Relaxed structures from a DFT study of the reaction O-SiMe3* + MoO2Cl2 → O-MoO2Cl* + SiMe3Cl (inhibitor's displacement; following O-H* + SiMe3(NMe2) → O-SiMe3* + HNMe2; the grafted Si is bonded to one O of the surface) on α-cristobalite SiO2(101) with 4.9 single silanols per nm²

They can include metastable forms and reference structures, such as a clean host or a free molecule. Learned potentials proposed many of the starting structures, and made any amorphous part.

A slab (C3Cl2H24MoO66Si33), relaxed in r2SCAN+rVV10 with the first 40 atoms held:
129
Lattice="12.8567 0 0 -2.0524 12.6918 0 0 0 25" pbc="T T F"
H 7.08 2.814 6
H 3.353 5.987 6
H -0.375 9.16 6
H 8.755 12.333 6
H 1.73 0.184 6.474
H 10.859 3.357 6.474
H 7.132 6.53 6.474
H 3.405 9.703 6.474
O 5.86 1.102 7.332
O 2.133 4.275 7.332
O 11.262 7.448 7.332
O 7.535 10.621 7.332
Si 6.589 2.542 7.355
Si 2.862 5.715 7.355
Si -0.866 8.888 7.355
Si 8.264 12.061 7.355
Si 2.254 0.294 7.843
O 9.266 0.518 7.774
Si 11.383 3.467 7.843
O 5.539 3.691 7.774
Si 7.656 6.64 7.843
O 1.812 6.864 7.774
Si 3.929 9.813 7.843
O 10.942 10.037 7.774
O 0 2.816 7.898
O 9.129 5.989 7.898
O 5.402 9.162 7.898
O 1.675 12.335 7.898
Si 5.232 0.017 8.345
O 2.383 1.84 8.29
Si 1.505 3.19 8.345
O 11.512 5.013 8.29
Si 10.634 6.363 8.345
O 7.785 8.186 8.29
Si 6.907 9.536 8.345
O 4.058 11.358 8.29
O 7.806 2.577 8.414
O 4.078 5.75 8.414
O 0.351 8.923 8.414
O 9.48 12.096 8.414
Si 9.104 1.719 8.85
O 10.409 2.671 8.866
Si 5.381 4.895 8.852
O 6.681 5.85 8.864
Si 1.651 8.066 8.851
O 2.952 9.023 8.863
Si 10.775 11.238 8.853
O -0.774 12.189 8.866
O 5.257 0.624 9.844
O 1.504 3.803 9.839
O 10.674 7.014 9.816
O 6.945 10.187 9.817
O 8.876 1.148 10.339
O 1.475 7.482 10.347
O 10.546 10.672 10.347
O 5.212 4.334 10.361
O 9.276 5.294 11.21
O 5.491 8.512 11.205
Si 4.641 0.382 11.313
O 0.135 2.127 11.338
Si 0.881 3.56 11.308
Si 10.017 6.733 11.256
Si 6.283 9.925 11.258
O 1.743 11.698 11.322
O 8.962 7.906 11.596
O 5.265 11.123 11.611
O 3.65 1.614 11.67
O -0.133 4.759 11.673
Si 9.418 1.322 11.855
Si 5.734 4.562 11.879
Si 1.963 7.694 11.876
Si 11.059 10.817 11.875
O 10.885 0.669 11.982
O -0.326 10.172 12.013
O 7.196 3.933 12.114
O 3.44 7.087 12.116
O 9.565 2.881 12.256
O 5.842 6.125 12.261
O 2.068 9.258 12.261
O -1.664 12.365 12.328
O 5.8 0.384 12.438
Si 12.396 1.05 12.403
O 2.097 3.613 12.381
Si 8.754 4.27 12.36
O 11.176 6.773 12.379
Si 4.98 7.487 12.355
O 7.445 9.916 12.382
Si 1.187 10.607 12.383
Si 3.431 2.798 12.735
Si 8.747 9.03 12.744
O 8.387 0.561 12.835
O 4.685 3.795 12.849
Si -0.363 5.926 12.78
O 0.923 6.907 12.829
O 10.035 10.006 12.833
Si 5.087 12.226 12.79
O 8.982 4.971 13.815
O 5.183 8.199 13.81
O 12.454 1.708 13.876
O 1.301 11.234 13.863
O 3.192 2.087 14.218
H 9.873 4.896 14.184
O -0.72 5.31 14.235
H 6.087 8.182 14.159
O 8.391 8.305 14.158
H 4.907 10.538 14.231
O 4.926 11.502 14.227
H 3.442 1.155 14.282
H 8.723 7.408 14.287
H 0.154 1.349 14.578
H -0.036 4.765 14.651
H 1.351 8.186 14.957
H 2.957 8.903 15.115
O 1.634 4.077 15.232
H -1.17 9.906 15.151
Si 1.181 10.623 15.422
C 1.937 8.926 15.506
C -0.628 10.553 15.847
H -1.087 11.543 15.814
O 1.437 1.437 16.077
H 3.144 11.929 16.141
Mo 2.272 2.9 16.263
H 1.977 8.601 16.549
C 2.124 11.797 16.507
H 3.702 0.086 16.566
Cl 4.504 2.939 16.716
H -0.779 10.152 16.853
H 2.178 11.411 17.528
Cl 1.578 3.598 18.288

A slab (C3Cl2H24MoO66Si33), relaxed in r2SCAN+rVV10 with the first 40 atoms held:
129
Lattice="12.8567 0 0 -2.0524 12.6918 0 0 0 25" pbc="T T F"
H 7.08 2.814 6
H 3.353 5.987 6
H -0.375 9.16 6
H 8.755 12.333 6
H 1.73 0.184 6.474
H 10.859 3.357 6.474
H 7.132 6.53 6.474
H 3.405 9.703 6.474
O 5.86 1.102 7.332
O 2.133 4.275 7.332
O 11.262 7.448 7.332
O 7.535 10.621 7.332
Si 6.589 2.542 7.355
Si 2.862 5.715 7.355
Si -0.866 8.888 7.355
Si 8.264 12.061 7.355
Si 2.254 0.294 7.843
O 9.266 0.518 7.774
Si 11.383 3.467 7.843
O 5.539 3.691 7.774
Si 7.656 6.64 7.843
O 1.812 6.864 7.774
Si 3.929 9.813 7.843
O 10.942 10.037 7.774
O 0 2.816 7.898
O 9.129 5.989 7.898
O 5.402 9.162 7.898
O 1.675 12.335 7.898
Si 5.232 0.017 8.345
O 2.383 1.84 8.29
Si 1.505 3.19 8.345
O 11.512 5.013 8.29
Si 10.634 6.363 8.345
O 7.785 8.186 8.29
Si 6.907 9.536 8.345
O 4.058 11.358 8.29
O 7.806 2.577 8.414
O 4.078 5.75 8.414
O 0.351 8.923 8.414
O 9.48 12.096 8.414
Si 9.104 1.718 8.85
O 10.409 2.672 8.865
Si 5.381 4.895 8.851
O 6.681 5.85 8.864
Si 1.651 8.066 8.85
O 2.952 9.023 8.863
Si 10.775 11.238 8.853
O -0.774 12.189 8.865
O 5.256 0.623 9.845
O 1.503 3.805 9.839
O 10.672 7.014 9.817
O 6.943 10.19 9.816
O 8.881 1.143 10.339
O 1.475 7.477 10.343
O 10.546 10.671 10.347
O 5.215 4.332 10.359
O 9.269 5.301 11.215
O 5.489 8.517 11.206
Si 4.64 0.386 11.314
O 0.128 2.131 11.332
Si 0.877 3.562 11.306
Si 10.015 6.737 11.257
Si 6.281 9.93 11.258
O 1.741 11.702 11.325
O 8.965 7.913 11.598
O 5.263 11.128 11.613
O 3.653 1.621 11.668
O -0.136 4.763 11.672
Si 9.42 1.324 11.855
Si 5.736 4.564 11.878
Si 1.966 7.693 11.871
Si 11.061 10.819 11.874
O 10.885 0.669 11.992
O -0.325 10.172 12.012
O 7.195 3.932 12.119
O 3.442 7.083 12.111
O 9.568 2.884 12.247
O 2.073 9.257 12.247
O 5.846 6.127 12.255
O -1.66 12.368 12.324
O 5.797 0.389 12.441
Si 12.4 1.053 12.402
O 2.09 3.615 12.382
Si 8.754 4.27 12.363
O 11.175 6.775 12.381
Si 4.981 7.487 12.353
O 7.444 9.923 12.38
Si 1.189 10.604 12.381
Si 3.427 2.805 12.732
Si 8.746 9.039 12.744
O 8.385 0.568 12.834
O 4.682 3.802 12.846
Si -0.362 5.93 12.78
O 0.924 6.911 12.826
O 10.035 10.013 12.834
Si 5.086 12.232 12.79
O 8.985 4.96 13.82
O 5.182 8.196 13.811
O 12.469 1.717 13.872
O 1.311 11.217 13.865
O 3.18 2.099 14.217
H 9.878 4.887 14.186
O -0.714 5.318 14.237
H 6.085 8.179 14.16
O 8.385 8.317 14.159
H 4.901 10.549 14.238
O 4.926 11.512 14.23
H 3.552 1.214 14.328
H 8.739 7.433 14.308
H 0.168 1.36 14.576
H -0.021 4.787 14.658
H 1.419 8.192 14.955
O 1.679 4.129 15.219
H 3.008 8.928 15.172
H -1.137 9.828 15.196
Si 1.196 10.62 15.427
C 1.976 8.935 15.529
H -1.094 11.505 15.756
C -0.613 10.529 15.851
O 1.441 1.511 16.118
H 3.104 12.034 16.098
Mo 2.313 2.956 16.257
C 2.109 11.829 16.5
H 3.619 0.079 16.594
H 1.985 8.6 16.57
Cl 4.556 2.939 16.676
H -0.757 10.189 16.88
H 2.231 11.435 17.511
Cl 1.683 3.711 18.283

A slab (C3Cl2H24MoO66Si33), relaxed in r2SCAN+rVV10 with the first 40 atoms held:
129
Lattice="12.8567 0 0 -2.0524 12.6918 0 0 0 25" pbc="T T F"
H 7.08 2.814 6
H 3.353 5.987 6
H -0.375 9.16 6
H 8.755 12.333 6
H 1.73 0.184 6.474
H 10.859 3.357 6.474
H 7.132 6.53 6.474
H 3.405 9.703 6.474
O 5.86 1.102 7.332
O 2.133 4.275 7.332
O 11.262 7.448 7.332
O 7.535 10.621 7.332
Si 6.589 2.542 7.355
Si 2.862 5.715 7.355
Si -0.866 8.888 7.355
Si 8.264 12.061 7.355
Si 2.254 0.294 7.843
O 9.266 0.518 7.774
Si 11.383 3.467 7.843
O 5.539 3.691 7.774
Si 7.656 6.64 7.843
O 1.812 6.864 7.774
Si 3.929 9.813 7.843
O 10.942 10.037 7.774
O 0 2.816 7.898
O 9.129 5.989 7.898
O 5.402 9.162 7.898
O 1.675 12.335 7.898
Si 5.232 0.017 8.345
O 2.383 1.84 8.29
Si 1.505 3.19 8.345
O 11.512 5.013 8.29
Si 10.634 6.363 8.345
O 7.785 8.186 8.29
Si 6.907 9.536 8.345
O 4.058 11.358 8.29
O 7.806 2.577 8.414
O 4.078 5.75 8.414
O 0.351 8.923 8.414
O 9.48 12.096 8.414
Si 9.102 1.718 8.847
Si 5.383 4.897 8.843
O 10.41 2.668 8.866
O 6.682 5.853 8.864
Si 1.649 8.064 8.854
O 2.953 9.02 8.865
Si 10.774 11.236 8.851
O -0.774 12.188 8.867
O 5.236 0.622 9.849
O 1.524 3.793 9.847
O 10.693 7.027 9.81
O 6.943 10.181 9.822
O 8.862 1.139 10.331
O 5.228 4.317 10.341
O 1.467 7.477 10.35
O 10.536 10.652 10.336
O 9.385 5.249 11.193
O 5.556 8.47 11.228
Si 4.674 0.34 11.337
Si 0.947 3.515 11.327
Si 10.08 6.707 11.261
Si 6.324 9.895 11.279
O 1.843 11.617 11.341
O 0.253 2.06 11.368
O 9 7.842 11.642
O -0.107 4.67 11.725
O 5.296 11.071 11.671
Si 9.466 1.286 11.825
O 3.646 1.521 11.766
Si 5.804 4.517 11.84
Si 11.094 10.774 11.848
O 10.929 0.612 11.865
Si 1.996 7.635 11.873
O -0.286 10.129 11.924
O 7.278 3.904 12.029
O 3.482 7.027 12.041
O 9.639 2.838 12.24
Si 8.829 4.227 12.327
O 5.886 6.071 12.26
Si 5.012 7.427 12.345
O 2.087 9.182 12.318
O -1.631 12.313 12.321
O 5.869 0.378 12.422
Si 12.413 0.989 12.375
O 2.165 3.595 12.403
O 11.262 6.757 12.362
O 7.511 9.889 12.376
Si 1.212 10.543 12.377
O 8.464 0.526 12.834
Si 3.494 2.766 12.774
O 4.799 3.698 12.8
Si -0.318 5.868 12.798
O 1.001 6.801 12.839
Si 8.797 8.995 12.763
O 10.103 9.95 12.83
Si 5.145 12.218 12.811
O 9.018 4.924 13.789
O 5.137 8.102 13.823
O 12.271 1.577 13.868
O 1.251 11.17 13.855
H 9.909 4.872 14.164
H 6.03 8.167 14.188
O 8.442 8.308 14.195
O 3.249 2.249 14.327
O -0.733 5.286 14.256
H 8.763 7.411 14.338
H 4.672 10.673 14.347
O 5.008 11.571 14.285
H 0.144 1.958 14.369
H 3.787 1.502 14.616
H -0.761 8.89 14.567
H -0.208 4.59 14.673
H 0.815 8.285 15.094
Cl 3.522 5.274 15.241
H -1.573 11.749 15.162
C 0.026 9.006 15.318
Si 0.676 10.749 15.366
O 0.951 3.271 15.521
H 1.667 0.282 15.593
C -0.69 11.942 15.776
Mo 2.409 3.641 16.315
H -0.405 8.734 16.286
H 2.837 10.073 16.331
H 2.66 11.824 16.408
C 2.125 10.879 16.525
H -0.99 11.865 16.824
Cl 3.508 1.892 17.266
H 1.812 10.795 17.569
O 1.918 4.447 17.692

A slab (C3Cl2H24MoO66Si33), relaxed in r2SCAN+rVV10 with the first 40 atoms held:
129
Lattice="12.8567 0 0 -2.0524 12.6918 0 0 0 25" pbc="T T F"
H 7.08 2.814 6
H 3.353 5.987 6
H -0.375 9.16 6
H 8.755 12.333 6
H 1.73 0.184 6.474
H 10.859 3.357 6.474
H 7.132 6.53 6.474
H 3.405 9.703 6.474
O 5.86 1.102 7.332
O 2.133 4.275 7.332
O 11.262 7.448 7.332
O 7.535 10.621 7.332
Si 6.589 2.542 7.355
Si 2.862 5.715 7.355
Si -0.866 8.888 7.355
Si 8.264 12.061 7.355
Si 2.254 0.294 7.843
O 9.266 0.518 7.774
Si 11.383 3.467 7.843
O 5.539 3.691 7.774
Si 7.656 6.64 7.843
O 1.812 6.864 7.774
Si 3.929 9.813 7.843
O 10.942 10.037 7.774
O 0 2.816 7.898
O 9.129 5.989 7.898
O 5.402 9.162 7.898
O 1.675 12.335 7.898
Si 5.232 0.017 8.345
O 2.383 1.84 8.29
Si 1.505 3.19 8.345
O 11.512 5.013 8.29
Si 10.634 6.363 8.345
O 7.785 8.186 8.29
Si 6.907 9.536 8.345
O 4.058 11.358 8.29
O 7.806 2.577 8.414
O 4.078 5.75 8.414
O 0.351 8.923 8.414
O 9.48 12.096 8.414
Si 9.109 1.722 8.848
Si 10.775 11.236 8.85
O 10.409 2.678 8.864
Si 5.379 4.894 8.855
O 6.681 5.847 8.863
Si 1.648 8.064 8.852
O 2.952 9.019 8.865
O -0.775 12.188 8.865
O 1.529 3.818 9.831
O 10.658 7.01 9.821
O 6.934 10.179 9.822
O 5.257 0.613 9.851
O 8.938 1.15 10.346
O 1.44 7.485 10.346
O 10.528 10.656 10.334
O 5.197 4.339 10.363
O 9.234 5.312 11.216
O 5.483 8.48 11.202
Si 4.603 0.364 11.306
O 0.132 2.11 11.255
Si 0.882 3.545 11.279
Si 9.998 6.74 11.262
Si 6.269 9.896 11.258
O 1.729 11.664 11.282
O -0.154 4.733 11.633
O 8.961 7.919 11.623
O 5.236 11.09 11.608
O 3.626 1.601 11.656
Si 9.434 1.356 11.873
Si 5.688 4.539 11.896
Si 1.929 7.675 11.877
Si 11.046 10.811 11.857
O -0.348 10.147 11.993
O 10.897 0.733 12.118
O 7.161 3.925 12.122
O 3.406 7.061 12.078
O 9.542 2.915 12.273
O 5.793 6.1 12.305
O 2.039 9.233 12.285
O -1.65 12.366 12.269
O 5.758 0.331 12.45
Si 12.45 1.067 12.385
O 2.049 3.578 12.4
Si 8.709 4.293 12.369
O 11.166 6.752 12.382
Si 4.939 7.468 12.352
O 7.419 9.905 12.387
Si 1.163 10.591 12.362
Si 5.084 12.233 12.741
O 8.359 0.579 12.794
Si 3.382 2.746 12.775
O 4.649 3.745 12.848
Si -0.381 5.882 12.753
O 0.899 6.868 12.832
Si 8.736 9.048 12.769
O 10.016 10.033 12.83
O 8.924 4.999 13.823
O 5.073 8.22 13.794
O 1.276 11.255 13.818
O -0.184 1.734 13.854
H 0.719 1.699 14.197
O 3.035 2.08 14.219
H 9.818 4.941 14.187
O -0.745 5.202 14.188
H 5.937 8.205 14.225
O 8.406 8.336 14.192
H 4.798 10.559 14.209
O 5.042 11.497 14.217
H 8.701 7.426 14.31
H -0.316 4.371 14.415
H 3.632 1.409 14.565
O 7.841 11.657 14.891
H 1.252 8.387 15.143
H -1.306 10.033 15.123
H 2.827 9.13 15.421
Si 1.019 10.837 15.413
H -1.282 11.766 15.437
C 1.774 9.163 15.711
C -0.816 10.815 15.71
Cl 7.689 1.194 15.976
H 2.864 12.371 16.013
Mo 6.707 11.876 16.107
C 1.87 12.156 16.416
H 3.347 0.394 16.451
Cl 5.645 9.928 16.669
H 1.714 8.893 16.768
H -1.047 10.627 16.762
H 2.005 11.834 17.452
O 7.629 12.113 17.486

A slab (C3H24O64Si33), relaxed in r2SCAN+rVV10 with the first 40 atoms held:
124
Lattice="12.8567 0 0 -2.0524 12.6918 0 0 0 25" pbc="T T F"
H 7.08 2.814 6
H 3.353 5.987 6
H -0.375 9.16 6
H 8.755 12.333 6
H 1.73 0.184 6.474
H 10.859 3.357 6.474
H 7.132 6.53 6.474
H 3.405 9.703 6.474
O 5.86 1.102 7.332
O 2.133 4.275 7.332
O 11.262 7.448 7.332
O 7.535 10.621 7.332
Si 6.589 2.542 7.355
Si 2.862 5.715 7.355
Si -0.866 8.888 7.355
Si 8.264 12.061 7.355
Si 2.254 0.294 7.843
O 9.266 0.518 7.774
Si 11.383 3.467 7.843
O 5.539 3.691 7.774
Si 7.656 6.64 7.843
O 1.812 6.864 7.774
Si 3.929 9.813 7.843
O 10.942 10.037 7.774
O 0 2.816 7.898
O 9.129 5.989 7.898
O 5.402 9.162 7.898
O 1.675 12.335 7.898
Si 5.232 0.017 8.345
O 2.383 1.84 8.29
Si 1.505 3.19 8.345
O 11.512 5.013 8.29
Si 10.634 6.363 8.345
O 7.785 8.186 8.29
Si 6.907 9.536 8.345
O 4.058 11.358 8.29
O 7.806 2.577 8.414
O 4.078 5.75 8.414
O 0.351 8.923 8.414
O 9.48 12.096 8.414
Si 1.646 8.064 8.85
Si 10.776 11.239 8.846
Si 9.108 1.72 8.854
O 10.408 2.677 8.863
Si 5.377 4.894 8.854
O 6.68 5.848 8.865
O 2.954 9.014 8.867
O -0.773 12.189 8.865
O 5.264 0.628 9.841
O 1.544 3.832 9.822
O 10.664 7.01 9.821
O 6.939 10.146 9.839
O 1.41 7.482 10.338
O 10.538 10.665 10.332
O 8.939 1.154 10.357
O 5.185 4.338 10.36
O 0.131 2.12 11.218
O 9.229 5.324 11.219
Si 4.639 0.371 11.306
Si 0.887 3.551 11.262
Si 10.007 6.745 11.265
O 5.485 8.511 11.293
Si 6.308 9.91 11.303
O 1.805 11.646 11.291
O 3.616 1.577 11.648
O -0.151 4.734 11.614
O 8.983 7.936 11.625
O 5.309 11.13 11.642
Si 11.081 10.839 11.843
Si 9.432 1.363 11.888
Si 5.676 4.525 11.892
Si 1.919 7.652 11.862
O 3.391 7.007 12.013
O -0.312 10.177 11.961
O 10.907 0.748 12.123
O 7.154 3.92 12.104
O 9.544 2.929 12.272
O 5.766 6.081 12.326
O 2.049 9.203 12.289
O -1.623 12.397 12.251
O 5.802 0.396 12.429
Si 12.461 1.089 12.361
O 2.049 3.571 12.388
Si 8.697 4.299 12.361
O 11.176 6.744 12.382
Si 4.905 7.448 12.359
O 7.467 9.894 12.428
Si 1.203 10.582 12.355
O 8.386 0.594 12.842
Si 3.374 2.724 12.761
O 4.644 3.72 12.845
Si -0.378 5.865 12.752
O 0.903 6.852 12.839
Si 8.807 9.055 12.791
O 10.055 10.081 12.828
Si 5.09 12.25 12.794
O -0.157 1.778 13.822
O 8.871 5.007 13.82
O 5.035 8.193 13.806
O 1.295 11.24 13.817
H 0.754 1.749 14.148
O 3.015 2.058 14.205
H 9.77 5.029 14.175
O -0.722 5.152 14.175
O 8.695 8.358 14.245
O 4.88 11.551 14.24
H -0.41 4.249 14.3
H 8.49 7.417 14.267
H 5.151 10.63 14.314
H 3.565 1.329 14.509
H 4.793 7.697 14.592
H 1.714 8.409 15.128
H -1.095 9.705 15.136
Si 1.112 10.799 15.411
H 3.139 9.41 15.451
H -1.28 11.424 15.475
C 2.093 9.246 15.719
C -0.699 10.533 15.73
H 2.787 12.495 16.038
H 3.195 0.397 16.395
C 1.797 12.213 16.41
H 2.05 8.96 16.772
H -0.889 10.304 16.781
H 1.914 11.929 17.458

A slab (ClH15MoO66Si32), relaxed in r2SCAN+rVV10 with the first 40 atoms held:
115
Lattice="12.8567 0 0 -2.0524 12.6918 0 0 0 25" pbc="T T F"
H 7.08 2.814 6
H 3.353 5.987 6
H -0.375 9.16 6
H 8.755 12.333 6
H 1.73 0.184 6.474
H 10.859 3.357 6.474
H 7.132 6.53 6.474
H 3.405 9.703 6.474
O 5.86 1.102 7.332
O 2.133 4.275 7.332
O 11.262 7.448 7.332
O 7.535 10.621 7.332
Si 6.589 2.542 7.355
Si 2.862 5.715 7.355
Si -0.866 8.888 7.355
Si 8.264 12.061 7.355
Si 2.254 0.294 7.843
O 9.266 0.518 7.774
Si 11.383 3.467 7.843
O 5.539 3.691 7.774
Si 7.656 6.64 7.843
O 1.812 6.864 7.774
Si 3.929 9.813 7.843
O 10.942 10.037 7.774
O 0 2.816 7.898
O 9.129 5.989 7.898
O 5.402 9.162 7.898
O 1.675 12.335 7.898
Si 5.232 0.017 8.345
O 2.383 1.84 8.29
Si 1.505 3.19 8.345
O 11.512 5.013 8.29
Si 10.634 6.363 8.345
O 7.785 8.186 8.29
Si 6.907 9.536 8.345
O 4.058 11.358 8.29
O 7.806 2.577 8.414
O 4.078 5.75 8.414
O 0.351 8.923 8.414
O 9.48 12.096 8.414
Si 1.65 8.062 8.848
Si 9.106 1.719 8.857
O 10.408 2.674 8.864
Si 5.379 4.894 8.853
O 6.68 5.85 8.863
O 2.949 9.023 8.864
Si 10.78 11.238 8.854
O -0.773 12.193 8.864
O 5.212 0.655 9.829
O 1.521 3.836 9.82
O 10.658 7.012 9.82
O 6.932 10.187 9.819
O 1.46 7.451 10.331
O 8.92 1.156 10.362
O 5.198 4.33 10.355
O 10.598 10.667 10.356
O 0.076 2.174 11.248
O 9.205 5.351 11.235
O 5.431 8.559 11.222
Si 4.566 0.476 11.294
Si 0.844 3.602 11.26
Si 9.982 6.772 11.259
Si 6.246 9.958 11.256
O 1.7 11.763 11.335
O 3.581 1.702 11.645
O -0.185 4.806 11.578
O 8.96 7.98 11.582
O 5.244 11.181 11.58
Si 9.393 1.369 11.9
Si 5.676 4.577 11.885
Si 1.932 7.678 11.862
Si 11.054 10.875 11.898
O 10.867 0.766 12.149
O 7.137 3.953 12.148
O 3.407 7.087 12.129
O 5.811 6.15 12.228
O 2.046 9.258 12.173
O -0.333 10.256 12.16
O 9.502 2.935 12.277
O -1.678 12.439 12.274
O 5.759 0.488 12.384
Si 12.416 1.137 12.39
O 1.997 3.655 12.388
Si 8.686 4.322 12.383
O 11.141 6.801 12.388
Si 4.946 7.505 12.361
O 7.4 9.957 12.389
Si 1.22 10.621 12.372
Si -0.401 5.924 12.735
Si 8.722 9.09 12.741
Si 5.008 12.294 12.734
O 8.345 0.576 12.848
Si 3.338 2.842 12.783
O 4.609 3.839 12.846
O 0.878 6.915 12.822
O 9.992 10.091 12.833
O -0.21 1.822 13.849
O 8.919 5.025 13.836
O 5.159 8.194 13.822
O 1.552 11.145 13.878
O 8.375 8.354 14.149
O 4.63 11.538 14.135
H 0.682 1.762 14.218
O 2.987 2.202 14.226
H 9.818 4.969 14.187
O -0.751 5.201 14.15
H 6.051 8.135 14.189
H -0.351 4.342 14.329
H 8.728 7.468 14.29
H 5.013 10.666 14.295
H 3.692 1.804 14.763
O 4.838 0.584 15.492
Mo 2.221 11.677 15.531
O 0.855 11.741 16.496
Cl 3.55 10.227 16.661

A slab (ClH15MoO66Si32), relaxed in r2SCAN+rVV10 with the first 40 atoms held:
115
Lattice="12.8567 0 0 -2.0524 12.6918 0 0 0 25" pbc="T T F"
H 7.08 2.814 6
H 3.353 5.987 6
H -0.375 9.16 6
H 8.755 12.333 6
H 1.73 0.184 6.474
H 10.859 3.357 6.474
H 7.132 6.53 6.474
H 3.405 9.703 6.474
O 5.86 1.102 7.332
O 2.133 4.275 7.332
O 11.262 7.448 7.332
O 7.535 10.621 7.332
Si 6.589 2.542 7.355
Si 2.862 5.715 7.355
Si -0.866 8.888 7.355
Si 8.264 12.061 7.355
Si 2.254 0.294 7.843
O 9.266 0.518 7.774
Si 11.383 3.467 7.843
O 5.539 3.691 7.774
Si 7.656 6.64 7.843
O 1.812 6.864 7.774
Si 3.929 9.813 7.843
O 10.942 10.037 7.774
O 0 2.816 7.898
O 9.129 5.989 7.898
O 5.402 9.162 7.898
O 1.675 12.335 7.898
Si 5.232 0.017 8.345
O 2.383 1.84 8.29
Si 1.505 3.19 8.345
O 11.512 5.013 8.29
Si 10.634 6.363 8.345
O 7.785 8.186 8.29
Si 6.907 9.536 8.345
O 4.058 11.358 8.29
O 7.806 2.577 8.414
O 4.078 5.75 8.414
O 0.351 8.923 8.414
O 9.48 12.096 8.414
Si 10.774 11.238 8.849
Si 9.103 1.719 8.851
O 10.409 2.672 8.864
Si 5.38 4.894 8.85
O 6.681 5.85 8.864
Si 1.65 8.066 8.858
O 2.953 9.02 8.864
O -0.772 12.185 8.868
O 5.261 0.631 9.838
O 1.542 3.793 9.842
O 10.674 7.006 9.822
O 6.936 10.182 9.82
O 8.881 1.15 10.343
O 10.52 10.672 10.341
O 5.203 4.327 10.352
O 1.462 7.521 10.371
O 9.261 5.292 11.212
O 5.479 8.503 11.209
Si 4.62 0.382 11.294
O 0.087 2.118 11.263
Si 0.891 3.523 11.291
Si 10.018 6.723 11.263
Si 6.269 9.918 11.259
O 1.763 11.662 11.264
O 3.602 1.592 11.624
O -0.117 4.74 11.625
O 8.976 7.904 11.61
O 5.251 11.116 11.614
Si 9.395 1.326 11.868
Si 5.702 4.545 11.877
Si 1.931 7.696 11.914
Si 11.02 10.83 11.868
O 10.861 0.677 12.027
O -0.359 10.19 11.997
O 7.172 3.931 12.115
O 3.415 7.11 12.138
O 9.541 2.886 12.271
O 5.8 6.108 12.267
Si 1.153 10.617 12.332
O -1.689 12.376 12.316
O 5.771 0.379 12.424
Si 12.386 1.073 12.376
O 2.049 3.517 12.424
Si 8.726 4.274 12.362
O 11.18 6.738 12.387
Si 4.964 7.485 12.366
O 2.01 9.256 12.352
O 7.433 9.908 12.38
O 8.353 0.563 12.833
Si 3.416 2.726 12.765
O 4.656 3.76 12.828
Si -0.364 5.867 12.762
O 0.903 6.871 12.85
Si 8.735 9.029 12.752
O 10.014 10.019 12.838
Si 5.055 12.224 12.787
O 12.549 1.786 13.823
O 8.945 4.983 13.815
O 5.181 8.195 13.818
O 1.226 11.366 13.786
O 3.279 1.984 14.21
H 9.842 4.929 14.174
O -0.72 5.145 14.176
H 6.085 8.179 14.164
O 8.374 8.306 14.164
O 4.867 11.511 14.224
H -0.362 4.26 14.321
H 8.707 7.412 14.302
H 4.892 10.549 14.256
H 0.171 1.281 14.501
H 3.912 2.229 14.891
O 1.281 0.1 15.418
Mo 0.693 11.944 15.468
O 0.374 10.564 16.36
Cl 4.334 0.351 16.659
